Crystal record: Sc2WN4 (Fddd)

This crystal was derived from La2WN4 (Fddd; itself a constructed crystal) by replacing La by Sc.

r2SCAN: meta-GGA DFT (our DFT code), gave the structure
G0W0@HSE06: many-body GW (VASP), at the r2SCAN geometry
PBEsol: plane-wave DFT (our DFT code), relaxed for itself

Computing times, on virtual CPUs of a shared AMD EPYC server
Method | k-points | One run
r2SCAN (our DFT code) | 5×5×5 | 54 s on 1 CPU
PBEsol (our DFT code) | 5×5×5 | 32 s on 1 CPU
r2SCAN+D3(BJ) (our DFT code) | 5×5×5 | 31 s on 1 CPU
TASK (VASP) | 5×5×5 | not given
HSE06 (our DFT code) | 3×3×3 | 70 s on 1 CPU
DSH (our DFT code) | 3×3×3 | 85 s on 1 CPU
G0W0@HSE06 (VASP) | 2×2×2 | not given
evGW@r2SCAN (VASP) | 2×2×2 | not given
One run is the wall time to compute the 14-atom cell from scratch, at fixed geometry with those k-points, plus any analysis of its bands, orbitals and charges, which differs between methods. One run of DSH (our DFT code) leaves out the run for its permittivity.

The G0W0@HSE06 gap is rough, as its basis and k-mesh aren't fully converged. Spin-orbit coupling is left out of the properties listed below, though the crystal holds W.

Band gap (eV): r2SCAN gives 1.05, G0W0@HSE06 gives 1.87, PBEsol gives 0.60
Formation energy (eV/atom): r2SCAN gives −1.343, PBEsol gives −1.220
Volume per atom (Å³): r2SCAN gives 12.94, PBEsol gives 12.68
Bulk modulus (GPa): PBEsol gives 152

In r2SCAN the gap is direct; the valence edge is mainly N p; the conduction edge is mainly Sc d and W d. evGW@r2SCAN tends to overestimate gaps. The self-consistent evGW@r2SCAN in the program VASP gives a band gap of 1.90 eV. Local-orbital vdW-DF2 in the program SIESTA disagrees on the volume per atom, giving 13.90 Å³.

At 0 K, r2SCAN finds no imaginary vibration at the zone centre.

The crystal is orthorhombic (Fddd). Its primitive cell in fractional coordinates:
a, b, c = 7.643, 6.571, 5.904 Å; α, β, γ = 75.35°, 56.29°, 48.36°
N 0.2969 0.8666 0.4566
N 0.9531 0.3834 0.7934
N 0.8666 0.2969 0.3799
N 0.3834 0.9531 0.8701
N 0.3799 0.4566 0.8666
N 0.8701 0.7934 0.3834
N 0.4566 0.3799 0.2969
N 0.7934 0.8701 0.9531
Sc 0.0544 0.4456 0.0544
Sc 0.1956 0.8044 0.1956
Sc 0.4456 0.0544 0.4456
Sc 0.8044 0.1956 0.8044
W 0.75 0.75 0.75
W 0.5 0.5 0.5